Relaxed crystal structures

Ni2ZnAl (P4/mmm), relaxed in r2SCAN:
{"group": "P4/mmm", "cell": {"a": 2.853, "c": 5.723}, "sites": [["Al", "1a", 0, 0, 0], ["Ni", "2h", 0.5, 0.5, 0.2447], ["Zn", "1b", 0, 0, 0.5]]}

Sc2ZnGa (Fm-3m), relaxed in r2SCAN:
{"group": "Fm-3m", "cell": {"a": 6.66}, "sites": [["Ga", "4a", 0, 0, 0], ["Sc", "8c", 0.25, 0.25, 0.25], ["Zn", "4b", 0.5, 0.5, 0.5]]}

Y2ZnTl (Fm-3m), relaxed in r2SCAN:
{"group": "Fm-3m", "cell": {"a": 7.362}, "sites": [["Tl", "4a", 0, 0, 0], ["Y", "8c", 0.25, 0.25, 0.25], ["Zn", "4b", 0.5, 0.5, 0.5]]}

Sc2ZnGa (Amm2), relaxed in r2SCAN:
{"group": "Amm2", "cell": {"a": 4.17, "b": 3.477, "c": 10.637}, "sites": [["Sc", "2a", 0, 0, 0.14], ["Sc", "2b", 0.5, 0, 0.8346], ["Ga", "2a", 0, 0, 0.4147], ["Zn", "2b", 0.5, 0, 0.56]]}
